Relaxed surfaces of InTe8Y4Tl (R-3m)

Miller indices refer to the conventional cell with roughly a = 4.3 Å, c = 87.1 Å. A slab's termination, or an adsorbate's site, needn't be the most stable one. Unless it was free, the lattice is the bulk crystal's, which may come from another functional.

A (0001) slab (1 In, 8 Te, 1 Tl and 4 Y atoms), relaxed in r2SCAN+rVV10 with the first 8 atoms held:
14
Lattice="4.3414 0 0 -2.1707 3.7597 0 0 0 41.0854" pbc="T T F"
In 0 0 13.15
Te 2.171 1.253 15.048
Y 0 2.506 17.054
Te 0 0 18.649
Te 2.171 1.253 21.895
Y 0 2.506 23.582
Te 0 0 25.429
Tl 2.171 1.253 27.665
Te 0 0 7.651
Y 2.171 1.253 9.238
Te 0 2.506 11.258
Te 0 2.506 29.881
Y 0 0 31.744
Te 2.171 1.253 33.423
